Relaxed structures from a DFT study of Sb on Si's site at the single Shockley stacking fault (4,2) on (0001) in SiC (P63mc)

They can include metastable forms and reference structures, such as a clean host or a free molecule. Learned potentials proposed many of the starting structures, and made any amorphous part.

A guest at one site (C144SbSi143, charge +1), relaxed in r2SCAN:
288
Lattice="9.2357 -5.3322 0 0 10.6644 0 -1.5393 -0.8887 30.214" pbc="T T T"
Si 4.618 -2.666 0.001
Si 7.696 -2.667 0.001
Si 0 0 0.001
Si 3.079 0 0.001
Si 6.157 0 0.001
Si 1.539 2.666 0.001
Si 4.618 2.666 0.001
Si 7.696 2.666 0.001
Si 0 5.332 0.001
Si 3.079 5.332 0.001
Si 6.157 5.332 0.001
Si 1.539 7.998 0.001
C 4.618 -2.667 1.893
C 7.697 -2.667 1.894
C 0 0 1.894
C 3.079 0 1.894
C 6.157 0 1.894
C 1.539 2.666 1.894
C 4.618 2.666 1.893
C 7.696 2.666 1.894
C 0 5.332 1.893
C 3.079 5.332 1.894
C 6.157 5.332 1.894
C 1.539 7.998 1.894
Si 6.157 -3.555 2.515
Si 1.54 -0.889 2.515
Si 4.618 -0.889 2.514
Si 7.697 -0.889 2.514
Si 0 1.777 2.515
Si 3.079 1.777 2.515
Si 6.157 1.777 2.514
Si 1.539 4.443 2.514
Si 4.618 4.443 2.514
Si 7.696 4.443 2.515
Si 0 7.109 2.515
Si 3.079 7.109 2.514
C 6.157 -3.555 4.404
C 1.54 -0.889 4.404
C 4.618 -0.889 4.404
C 7.697 -0.889 4.404
C 0 1.777 4.404
C 3.079 1.777 4.404
C 6.157 1.777 4.404
C 1.539 4.443 4.404
C 4.618 4.443 4.404
C 7.696 4.443 4.404
C 0 7.109 4.404
C 3.079 7.109 4.404
Si 7.697 -4.444 5.025
Si 3.079 -1.778 5.025
Si 6.158 -1.778 5.025
Si 1.54 0.888 5.025
Si 4.618 0.888 5.025
Si 7.696 0.888 5.025
Si 0 3.555 5.025
Si 3.078 3.555 5.025
Si 6.157 3.554 5.025
Si 1.54 6.221 5.025
Si 4.618 6.22 5.025
Si 0 8.887 5.025
C 7.697 -4.444 6.917
C 3.08 -1.778 6.917
C 6.158 -1.777 6.916
C 1.54 0.888 6.917
C 4.618 0.887 6.916
C 7.696 0.889 6.916
C 0 3.555 6.917
C 3.078 3.555 6.916
C 6.156 3.554 6.917
C 1.54 6.221 6.916
C 4.618 6.22 6.916
C 0 8.887 6.917
Si 4.621 -2.668 7.538
Si 7.697 -2.666 7.54
Si 0 0 7.54
Si 3.079 -0.001 7.54
Si 6.157 0 7.541
Si 1.54 2.666 7.54
Si 4.616 2.664 7.538
Si 7.696 2.666 7.54
Si 0 5.335 7.538
Si 3.079 5.332 7.541
Si 6.157 5.332 7.54
Si 1.54 7.998 7.54
C 4.624 -2.67 9.435
C 7.698 -2.665 9.439
C 0 0 9.44
C 3.079 -0.002 9.439
C 6.157 0 9.441
C 1.538 2.667 9.439
C 4.612 2.662 9.435
C 7.695 2.666 9.439
C 0 5.339 9.435
C 3.079 5.332 9.441
C 6.157 5.33 9.439
C 1.541 7.999 9.439
Si 3.087 -1.783 10.045
Si 6.149 3.55 10.045
Si 0 3.564 10.045
Si 7.696 -4.443 10.051
Si 6.159 -1.778 10.057
Si 1.54 0.889 10.051
Si 4.617 0.887 10.057
Si 7.696 0.89 10.057
Si 3.077 3.554 10.057
Si 1.54 6.223 10.057
Si 4.619 6.219 10.057
Si 0 8.886 10.051
C 3.097 -1.788 11.935
C 6.139 3.544 11.935
C 0 3.576 11.935
C 7.697 -4.444 11.954
C 6.162 -1.779 11.953
C 1.538 0.888 11.954
C 4.614 0.885 11.953
C 7.695 0.894 11.953
C 3.073 3.553 11.953
C 1.541 6.226 11.953
C 4.621 6.217 11.953
C 0 8.888 11.954
Si 1.567 -0.905 12.528
Si 0 1.809 12.528
Si 7.669 4.427 12.528
Si 6.156 -3.554 12.577
Si 4.626 -0.892 12.574
Si 7.695 -0.88 12.574
Si 3.08 1.778 12.577
Si 6.151 1.772 12.574
Si 4.61 4.44 12.574
Si 1.541 4.452 12.574
Si 0 7.108 12.577
Si 3.085 7.104 12.574
C 1.679 -0.97 14.415
C 0 1.939 14.415
C 7.556 4.362 14.415
C 6.162 -3.558 14.474
C 4.64 -0.898 14.47
C 7.693 -0.864 14.47
C 3.073 1.774 14.474
C 6.138 1.762 14.47
C 4.595 4.434 14.47
C 1.543 4.468 14.47
C 0 7.115 14.474
C 3.098 7.094 14.47
Si 4.622 -2.669 15.107
Si 7.667 -2.617 15.106
Sb 0 0 15.103
Si 3.135 0.001 15.106
Si 6.157 0 15.104
Si 7.669 2.616 15.106
Si 1.569 2.715 15.106
Si 4.613 2.663 15.107
Si 0 5.337 15.107
Si 3.078 5.332 15.104
Si 6.1 5.333 15.106
Si 1.567 7.948 15.106
C 4.617 -2.666 16.994
C 7.697 -2.666 16.993
C 3.078 0 16.993
C 6.157 0 16.992
C 1.538 2.666 16.993
C 4.617 2.666 16.994
C 7.696 2.667 16.993
C 0 5.332 16.994
C 3.078 5.332 16.992
C 6.157 5.332 16.993
C 1.539 7.999 16.993
C 0 0 17.163
Si 3.081 -1.779 17.637
Si 6.153 -1.774 17.636
Si 4.622 0.89 17.636
Si 7.695 0.884 17.636
Si 0 3.558 17.637
Si 3.082 3.558 17.636
Si 6.154 3.553 17.637
Si 1.54 6.216 17.635
Si 4.613 6.222 17.636
Si 7.664 -4.425 17.678
Si 1.571 0.907 17.678
Si 0 8.85 17.678
C 7.686 -4.438 19.548
C 3.077 -1.777 19.525
C 6.156 -1.777 19.523
C 1.548 0.894 19.548
C 4.618 0.889 19.523
C 7.695 0.888 19.523
C 0 3.554 19.525
C 3.078 3.556 19.523
C 6.158 3.556 19.525
C 1.539 6.22 19.523
C 4.616 6.221 19.523
C 0 8.876 19.548
Si 4.618 -2.666 20.156
Si 7.694 -2.659 20.165
Si 0 0 20.165
Si 3.085 -0.001 20.165
Si 6.157 0 20.156
Si 1.541 2.673 20.165
Si 4.617 2.666 20.156
Si 7.691 2.661 20.165
Si 0 5.332 20.156
Si 3.078 5.332 20.156
Si 6.15 5.331 20.165
Si 1.544 7.993 20.165
C 4.618 -2.666 22.036
C 7.696 -2.663 22.042
C 0 0 22.041
C 3.081 -0.001 22.042
C 6.157 0 22.036
C 1.539 2.669 22.042
C 4.617 2.666 22.036
C 7.694 2.665 22.042
C 0 5.333 22.036
C 3.078 5.332 22.036
C 6.154 5.331 22.042
C 1.541 7.997 22.042
Si 6.156 -3.555 22.675
Si 1.54 -0.889 22.677
Si 4.619 -0.89 22.676
Si 7.696 -0.887 22.676
Si 0 1.779 22.677
Si 3.079 1.778 22.676
Si 6.155 1.776 22.676
Si 1.539 4.446 22.676
Si 4.616 4.442 22.676
Si 7.695 4.443 22.677
Si 0 7.109 22.675
Si 3.08 7.109 22.676
C 6.157 -3.555 24.562
C 1.539 -0.889 24.563
C 4.618 -0.889 24.563
C 7.696 -0.888 24.563
C 0 1.778 24.563
C 3.078 1.777 24.562
C 6.156 1.777 24.563
C 1.539 4.444 24.563
C 4.617 4.443 24.563
C 7.696 4.443 24.563
C 0 7.11 24.562
C 3.079 7.109 24.563
Si 4.618 -2.666 25.191
Si 7.696 -2.666 25.19
Si 0 0 25.19
Si 3.079 0 25.19
Si 6.157 0 25.191
Si 1.539 2.666 25.19
Si 4.617 2.666 25.191
Si 7.696 2.666 25.19
Si 0 5.333 25.191
Si 3.078 5.332 25.191
Si 6.156 5.332 25.19
Si 1.539 7.998 25.19
C 4.618 -2.666 27.073
C 7.696 -2.666 27.073
C 0 0 27.073
C 3.079 0 27.073
C 6.157 0 27.074
C 1.539 2.666 27.073
C 4.618 2.666 27.073
C 7.696 2.666 27.073
C 0 5.332 27.073
C 3.078 5.332 27.073
C 6.157 5.332 27.073
C 1.539 7.998 27.073
Si 7.696 -4.444 27.7
Si 3.078 -1.778 27.7
Si 6.157 -1.778 27.7
Si 1.539 0.888 27.7
Si 4.618 0.888 27.7
Si 7.696 0.888 27.7
Si 0 3.555 27.7
Si 3.078 3.555 27.7
Si 6.157 3.555 27.7
Si 1.539 6.221 27.7
Si 4.618 6.221 27.7
Si 0 8.887 27.7
C 7.696 -4.444 29.585
C 3.079 -1.778 29.585
C 6.157 -1.778 29.585
C 1.539 0.888 29.585
C 4.618 0.888 29.585
C 7.696 0.888 29.585
C 0 3.554 29.585
C 3.079 3.554 29.585
C 6.157 3.554 29.585
C 1.539 6.221 29.585
C 4.618 6.221 29.585
C 0 8.887 29.585

A guest at one site (C144SbSi143, charge +1), relaxed in r2SCAN:
288
Lattice="9.2357 -5.3322 0 0 10.6644 0 -1.5393 -0.8887 30.214" pbc="T T T"
Si 4.618 -2.667 0.006
Si 7.697 -2.667 0.006
Si 0.001 -0.001 0.005
Si 3.079 -0.001 0.005
Si 6.158 -0.001 0.005
Si 1.54 2.665 0.005
Si 4.619 2.665 0.005
Si 7.697 2.665 0.006
Si 0.001 5.331 0.006
Si 3.079 5.331 0.005
Si 6.158 5.331 0.006
Si 1.54 7.998 0.006
C 4.618 -2.667 1.896
C 7.697 -2.667 1.896
C 0.001 -0.001 1.896
C 3.079 -0.001 1.896
C 6.158 -0.001 1.896
C 1.54 2.666 1.896
C 4.618 2.666 1.896
C 7.697 2.666 1.896
C 0 5.332 1.896
C 3.079 5.332 1.896
C 6.158 5.332 1.896
C 1.54 7.998 1.896
Si 6.158 -3.555 2.519
Si 1.54 -0.889 2.519
Si 4.618 -0.889 2.519
Si 7.697 -0.889 2.519
Si 0.001 1.777 2.519
Si 3.079 1.777 2.519
Si 6.158 1.777 2.519
Si 1.54 4.443 2.519
Si 4.618 4.443 2.519
Si 7.697 4.443 2.519
Si 0.001 7.109 2.519
Si 3.079 7.109 2.519
C 6.157 -3.555 4.407
C 1.54 -0.889 4.407
C 4.618 -0.889 4.406
C 7.697 -0.889 4.407
C 0 1.777 4.407
C 3.079 1.777 4.406
C 6.157 1.777 4.407
C 1.54 4.443 4.406
C 4.618 4.443 4.407
C 7.697 4.443 4.406
C 0 7.109 4.407
C 3.079 7.109 4.407
Si 7.697 -4.444 5.029
Si 3.079 -1.778 5.029
Si 6.157 -1.778 5.03
Si 1.54 0.888 5.029
Si 4.618 0.888 5.029
Si 7.697 0.888 5.03
Si 0 3.554 5.029
Si 3.079 3.554 5.029
Si 6.157 3.554 5.03
Si 1.54 6.22 5.03
Si 4.618 6.22 5.03
Si 0 8.887 5.029
C 7.697 -4.444 6.918
C 3.079 -1.778 6.918
C 6.157 -1.778 6.919
C 1.54 0.888 6.919
C 4.618 0.888 6.918
C 7.697 0.888 6.919
C 0 3.555 6.918
C 3.079 3.555 6.918
C 6.157 3.554 6.919
C 1.54 6.221 6.919
C 4.618 6.22 6.919
C 0 8.887 6.918
Si 4.618 -2.667 7.545
Si 7.697 -2.667 7.543
Si 0 0 7.544
Si 3.079 0 7.544
Si 6.158 0 7.545
Si 1.54 2.666 7.544
Si 4.618 2.665 7.543
Si 7.697 2.665 7.545
Si 0 5.332 7.545
Si 3.079 5.332 7.545
Si 6.157 5.332 7.545
Si 1.54 7.998 7.543
C 4.619 -2.667 9.442
C 7.698 -2.667 9.439
C 0 0 9.441
C 3.079 0 9.441
C 6.158 -0.001 9.442
C 1.54 2.666 9.441
C 4.617 2.665 9.439
C 7.696 2.665 9.442
C 0 5.332 9.442
C 3.079 5.332 9.442
C 6.157 5.331 9.442
C 1.54 7.999 9.439
Si 7.697 -4.444 10.057
Si 3.079 -1.778 10.057
Si 6.16 -1.779 10.056
Si 1.54 0.888 10.057
Si 4.618 0.888 10.057
Si 7.697 0.888 10.06
Si 0 3.555 10.057
Si 3.079 3.555 10.057
Si 6.155 3.553 10.056
Si 1.54 6.223 10.056
Si 4.618 6.22 10.06
Si 0 8.887 10.057
C 6.163 -1.781 11.948
C 6.152 3.551 11.948
C 1.54 6.227 11.948
C 7.697 -4.445 11.951
C 3.08 -1.777 11.951
C 1.54 0.888 11.952
C 4.618 0.887 11.951
C 7.697 0.888 11.955
C 0.002 3.555 11.951
C 3.078 3.555 11.951
C 4.618 6.22 11.955
C -0.001 8.887 11.951
Si 6.159 -3.557 12.572
Si 1.54 -0.89 12.566
Si 4.627 -0.894 12.561
Si 7.699 -0.89 12.572
Si 0 1.777 12.566
Si 3.08 1.777 12.566
Si 6.156 1.775 12.572
Si 4.616 4.442 12.572
Si 7.688 4.438 12.561
Si 1.54 4.453 12.561
Si 0 7.111 12.572
Si 3.079 7.111 12.572
C 6.162 -3.559 14.469
C 1.54 -0.888 14.469
C 4.636 -0.9 14.451
C 7.702 -0.891 14.469
C 0.001 1.776 14.469
C 3.078 1.776 14.469
C 6.153 1.773 14.469
C 4.613 4.441 14.469
C 7.679 4.432 14.451
C 1.54 4.464 14.451
C -0.001 7.114 14.469
C 3.08 7.114 14.469
Si -0.026 -0.016 15.043
Si 3.106 -0.016 15.043
Si 1.54 2.696 15.043
Si 4.625 -2.672 15.089
Si 7.696 -2.666 15.093
Si 6.166 -0.004 15.089
Si 4.619 2.666 15.093
Si 7.69 2.66 15.089
Si -0.001 5.34 15.089
Si 3.08 5.34 15.089
Si 6.149 5.328 15.089
Si 1.54 7.997 15.093
C -0.139 -0.081 16.929
C 3.219 -0.081 16.929
C 1.54 2.827 16.929
C 4.639 -2.682 16.984
C 7.704 -2.671 16.991
C 6.181 -0.011 16.984
C 7.677 2.65 16.984
C 4.611 2.661 16.991
C 6.134 5.321 16.984
C -0.002 5.357 16.984
C 3.082 5.357 16.984
C 1.54 8.006 16.991
Si 7.641 -4.447 17.626
Si 3.11 -1.826 17.626
Si 6.164 -1.782 17.626
Sb 1.54 0.888 17.625
Si 4.675 0.885 17.626
Si 7.697 0.888 17.624
Si -0.025 3.604 17.626
Si 3.105 3.604 17.626
Si 6.151 3.55 17.626
Si 1.54 6.227 17.626
Si 4.619 6.22 17.624
Si -0.03 8.839 17.626
C 7.698 -4.447 19.518
C 3.082 -1.777 19.518
C 6.16 -1.78 19.519
C 4.618 0.885 19.518
C 7.697 0.888 19.518
C 0.003 3.555 19.518
C 3.077 3.555 19.518
C 6.156 3.553 19.519
C 1.54 6.223 19.519
C 4.619 6.22 19.518
C -0.001 8.888 19.518
C 1.54 0.888 19.691
Si 4.625 -2.67 20.155
Si 7.697 -2.667 20.154
Si -0.032 -0.02 20.2
Si 3.113 -0.02 20.2
Si 6.163 -0.005 20.155
Si 1.54 2.704 20.2
Si 4.619 2.665 20.154
Si 7.691 2.662 20.155
Si 0.001 5.338 20.155
Si 3.079 5.338 20.155
Si 6.153 5.328 20.155
Si 1.54 7.997 20.154
C 4.621 -2.667 22.036
C 7.699 -2.668 22.035
C 6.159 -0.002 22.036
C 4.617 2.664 22.035
C 7.695 2.665 22.036
C 0.002 5.333 22.036
C 3.079 5.333 22.036
C 6.157 5.33 22.036
C 1.54 7.999 22.035
C -0.009 -0.007 22.062
C 3.089 -0.007 22.062
C 1.54 2.676 22.062
Si 6.158 -3.558 22.675
Si 1.54 -0.894 22.686
Si 4.628 -0.895 22.687
Si 7.699 -0.889 22.675
Si -0.003 1.779 22.686
Si 3.084 1.779 22.686
Si 6.158 1.775 22.675
Si 4.617 4.443 22.675
Si 7.688 4.437 22.687
Si 1.54 4.453 22.687
Si 0 7.11 22.675
Si 3.081 7.11 22.675
C 6.159 -3.557 24.562
C 1.54 -0.89 24.568
C 4.622 -0.892 24.569
C 7.698 -0.89 24.562
C 0 1.777 24.568
C 3.08 1.777 24.568
C 6.157 1.776 24.562
C 1.54 4.447 24.569
C 4.618 4.442 24.562
C 7.694 4.44 24.569
C 0 7.11 24.562
C 3.08 7.11 24.562
Si 4.62 -2.669 25.195
Si 7.696 -2.667 25.194
Si -0.001 -0.002 25.196
Si 3.081 -0.002 25.196
Si 6.16 -0.001 25.195
Si 1.54 2.667 25.196
Si 4.62 2.666 25.194
Si 7.696 2.663 25.195
Si 0 5.333 25.195
Si 3.08 5.333 25.195
Si 6.156 5.331 25.195
Si 1.54 7.996 25.194
C 4.619 -2.668 27.076
C 7.697 -2.667 27.075
C 0 -0.001 27.076
C 3.08 -0.001 27.076
C 6.159 -0.001 27.076
C 1.54 2.666 27.076
C 4.619 2.666 27.075
C 7.697 2.664 27.076
C 0 5.332 27.076
C 3.08 5.332 27.076
C 6.157 5.332 27.076
C 1.54 7.997 27.075
Si 7.697 -4.444 27.705
Si 3.079 -1.779 27.705
Si 6.158 -1.778 27.705
Si 1.54 0.888 27.705
Si 4.619 0.888 27.705
Si 7.697 0.888 27.706
Si 0 3.554 27.705
Si 3.08 3.554 27.705
Si 6.158 3.554 27.705
Si 1.54 6.22 27.705
Si 4.619 6.22 27.706
Si 0.001 8.886 27.705
C 7.697 -4.444 29.587
C 3.079 -1.778 29.587
C 6.158 -1.778 29.588
C 1.54 0.888 29.587
C 4.619 0.888 29.587
C 7.697 0.888 29.588
C 0.001 3.554 29.587
C 3.079 3.554 29.587
C 6.158 3.554 29.588
C 1.54 6.22 29.588
C 4.619 6.22 29.588
C 0.001 8.886 29.587

A guest at one site (C144SbSi143, charge +1), relaxed in r2SCAN:
288
Lattice="9.2357 -5.3322 0 0 10.6644 0 -1.5393 -0.8887 30.214" pbc="T T T"
C 4.618 -2.666 1.89
C 7.697 -2.666 1.89
C 0 0 1.891
C 3.078 0 1.891
C 6.157 0 1.891
C 1.539 2.666 1.891
C 4.618 2.666 1.891
C 7.696 2.666 1.89
C 0 5.332 1.89
C 3.078 5.332 1.891
C 6.157 5.332 1.89
C 1.539 7.998 1.89
Si 6.157 -3.555 2.508
Si 1.539 -0.889 2.51
Si 4.618 -0.889 2.51
Si 7.697 -0.889 2.509
Si 0 1.777 2.51
Si 3.078 1.777 2.51
Si 6.157 1.777 2.51
Si 1.539 4.443 2.51
Si 4.618 4.443 2.51
Si 7.696 4.443 2.509
Si 0 7.109 2.508
Si 3.078 7.11 2.509
C 6.157 -3.555 4.398
C 1.539 -0.889 4.402
C 4.618 -0.889 4.402
C 7.697 -0.889 4.401
C 0 1.777 4.402
C 3.078 1.777 4.404
C 6.157 1.777 4.402
C 1.539 4.443 4.402
C 4.618 4.443 4.402
C 7.696 4.443 4.401
C 0 7.109 4.398
C 3.078 7.11 4.401
Si 7.695 -4.444 5.019
Si 3.078 -1.778 5.021
Si 6.158 -1.779 5.019
Si 1.539 0.888 5.021
Si 4.618 0.888 5.021
Si 7.698 0.889 5.019
Si 0 3.555 5.021
Si 3.078 3.555 5.021
Si 6.157 3.555 5.021
Si 1.538 6.222 5.019
Si 4.619 6.222 5.019
Si -0.001 8.885 5.019
C 7.692 -4.444 6.911
C 3.078 -1.778 6.916
C 6.159 -1.781 6.911
C 1.537 0.887 6.917
C 4.62 0.887 6.917
C 7.7 0.888 6.911
C 0 3.554 6.916
C 3.078 3.557 6.917
C 6.157 3.554 6.916
C 1.537 6.224 6.911
C 4.62 6.224 6.911
C -0.002 8.883 6.911
Si 4.619 -2.665 7.538
Si 7.697 -2.669 7.538
Si -0.009 -0.006 7.528
Si 3.078 -0.002 7.535
Si 6.166 -0.006 7.528
Si 1.538 2.667 7.535
Si 4.619 2.667 7.535
Si 7.695 2.664 7.538
Si 0.002 5.332 7.538
Si 3.078 5.343 7.528
Si 6.155 5.332 7.538
Si 1.538 8 7.538
C 4.62 -2.661 9.44
C 7.7 -2.671 9.44
C -0.019 -0.011 9.422
C 3.078 0 9.442
C 6.176 -0.011 9.422
C 1.54 2.665 9.442
C 4.617 2.665 9.442
C 7.693 2.661 9.44
C 0.005 5.331 9.44
C 6.151 5.331 9.44
C 3.079 5.354 9.422
C 1.537 8.003 9.44
Si 1.512 0.872 10.011
Si 4.645 0.872 10.011
Si 3.078 3.586 10.011
Si 7.688 -4.447 10.058
Si 3.078 -1.779 10.061
Si 6.164 -1.783 10.058
Si 7.705 0.885 10.058
Si -0.001 3.555 10.061
Si 6.158 3.555 10.061
Si 1.538 6.229 10.058
Si 4.619 6.229 10.058
Si -0.007 8.881 10.058
C 1.399 0.808 11.899
C 4.758 0.808 11.899
C 3.078 3.716 11.899
C 7.673 -4.453 11.954
C 3.078 -1.772 11.958
C 6.176 -1.793 11.954
C 7.719 0.879 11.954
C 0.005 3.552 11.958
C 6.152 3.552 11.958
C 1.536 6.245 11.954
C 4.621 6.245 11.954
C -0.019 8.871 11.954
Si 6.157 -3.555 12.59
Si 1.512 -0.939 12.591
Si 4.645 -0.939 12.591
Si 7.701 -0.891 12.591
Si -0.057 1.778 12.591
Sb 3.078 1.777 12.589
Si 6.214 1.778 12.591
Si 7.692 4.441 12.591
Si 1.509 4.492 12.591
Si 4.647 4.492 12.591
Si 0 7.109 12.59
Si 3.078 7.114 12.591
C 6.157 -3.555 14.479
C 1.539 -0.889 14.478
C 4.618 -0.889 14.478
C 7.696 -0.889 14.478
C 0 1.777 14.478
C 6.157 1.777 14.478
C 1.539 4.443 14.478
C 4.618 4.443 14.478
C 7.697 4.443 14.478
C 0 7.109 14.479
C 3.078 7.109 14.479
C 3.079 1.777 14.652
Si 4.618 -2.672 15.116
Si 7.692 -2.664 15.116
Si -0.003 -0.002 15.116
Si 6.16 -0.002 15.116
Si 7.701 2.668 15.116
Si -0.005 5.335 15.116
Si 3.078 5.335 15.116
Si 6.162 5.335 15.116
Si 1.539 7.993 15.116
Si 3.078 -0.038 15.159
Si 1.507 2.685 15.159
Si 4.65 2.685 15.159
C 4.617 -2.668 16.998
C 7.695 -2.665 16.998
C 0 0 16.997
C 3.079 -0.012 17.023
C 6.157 0 16.997
C 1.529 2.672 17.023
C 4.628 2.672 17.023
C 7.697 2.667 16.998
C -0.001 5.332 16.998
C 3.078 5.331 16.997
C 6.158 5.332 16.998
C 1.54 7.997 16.998
Si 7.696 -4.442 17.637
Si 3.078 -1.788 17.649
Si 6.156 -1.778 17.637
Si 1.535 0.886 17.646
Si 4.622 0.886 17.646
Si 7.696 0.89 17.637
Si -0.009 3.56 17.649
Si 3.078 3.559 17.646
Si 6.166 3.56 17.649
Si 1.538 6.22 17.637
Si 4.619 6.22 17.637
Si 0.001 8.886 17.637
C 7.697 -4.443 19.524
C 3.078 -1.782 19.531
C 6.156 -1.778 19.524
C 1.539 0.888 19.529
C 4.618 0.888 19.529
C 7.696 0.889 19.524
C -0.004 3.557 19.531
C 3.078 3.555 19.529
C 6.161 3.557 19.531
C 1.539 6.22 19.524
C 4.618 6.22 19.524
C 0.001 8.887 19.524
Si 4.619 -2.668 20.157
Si 7.694 -2.666 20.157
Si -0.001 -0.001 20.156
Si 3.078 -0.002 20.157
Si 6.158 -0.001 20.156
Si 1.538 2.667 20.157
Si 4.619 2.667 20.157
Si 7.698 2.666 20.157
Si -0.001 5.334 20.157
Si 3.078 5.333 20.156
Si 6.158 5.334 20.157
Si 1.538 7.996 20.157
C 4.618 -2.667 22.037
C 7.695 -2.667 22.037
C -0.001 -0.001 22.036
C 3.078 -0.001 22.037
C 6.157 -0.001 22.036
C 1.539 2.666 22.037
C 4.618 2.666 22.037
C 7.697 2.666 22.037
C 0 5.333 22.037
C 3.078 5.333 22.036
C 6.157 5.333 22.037
C 1.538 7.998 22.037
Si 6.157 -3.555 22.672
Si 1.539 -0.889 22.671
Si 4.618 -0.889 22.671
Si 7.696 -0.889 22.671
Si -0.001 1.777 22.671
Si 3.078 1.777 22.671
Si 6.157 1.777 22.671
Si 1.539 4.444 22.671
Si 4.618 4.444 22.671
Si 7.696 4.443 22.671
Si 0 7.109 22.672
Si 3.078 7.11 22.671
C 6.157 -3.555 24.56
C 1.539 -0.889 24.559
C 4.618 -0.889 24.559
C 7.696 -0.889 24.56
C 0 1.777 24.559
C 3.078 1.777 24.559
C 6.157 1.777 24.559
C 1.539 4.443 24.559
C 4.618 4.443 24.559
C 7.696 4.443 24.56
C 0 7.109 24.56
C 3.078 7.109 24.56
Si 4.618 -2.666 25.185
Si 7.696 -2.666 25.185
Si 0 0 25.185
Si 3.078 0 25.185
Si 6.157 0 25.185
Si 1.539 2.666 25.185
Si 4.618 2.666 25.185
Si 7.696 2.666 25.185
Si 0 5.332 25.185
Si 3.078 5.332 25.185
Si 6.157 5.332 25.185
Si 1.539 7.998 25.185
C 4.618 -2.666 27.07
C 7.696 -2.666 27.07
C 0 0 27.07
C 3.078 0 27.07
C 6.157 0 27.07
C 1.539 2.666 27.07
C 4.618 2.666 27.07
C 7.696 2.666 27.07
C 0 5.332 27.07
C 3.078 5.332 27.07
C 6.157 5.332 27.07
C 1.539 7.998 27.07
Si 7.696 -4.444 27.695
Si 3.078 -1.778 27.695
Si 6.157 -1.778 27.695
Si 1.539 0.888 27.695
Si 4.618 0.888 27.695
Si 7.696 0.888 27.695
Si 0 3.554 27.695
Si 3.078 3.554 27.695
Si 6.157 3.555 27.695
Si 1.539 6.221 27.695
Si 4.618 6.221 27.695
Si 0 8.887 27.695
C 7.696 -4.444 29.582
C 3.078 -1.777 29.582
C 6.157 -1.778 29.582
C 1.539 0.888 29.582
C 4.618 0.888 29.582
C 7.696 0.888 29.582
C 0 3.554 29.582
C 3.078 3.554 29.582
C 6.157 3.555 29.582
C 1.539 6.221 29.582
C 4.618 6.221 29.582
C 0 8.887 29.582
Si 3.078 -3.555 30.21
Si 6.157 -3.555 30.21
Si -1.539 -0.889 30.21
Si 1.539 -0.889 30.21
Si 4.618 -0.889 30.21
Si 0 1.777 30.21
Si 3.078 1.777 30.21
Si 6.157 1.777 30.21
Si -1.539 4.443 30.21
Si 1.539 4.443 30.21
Si 4.618 4.443 30.21
Si 0 7.109 30.21
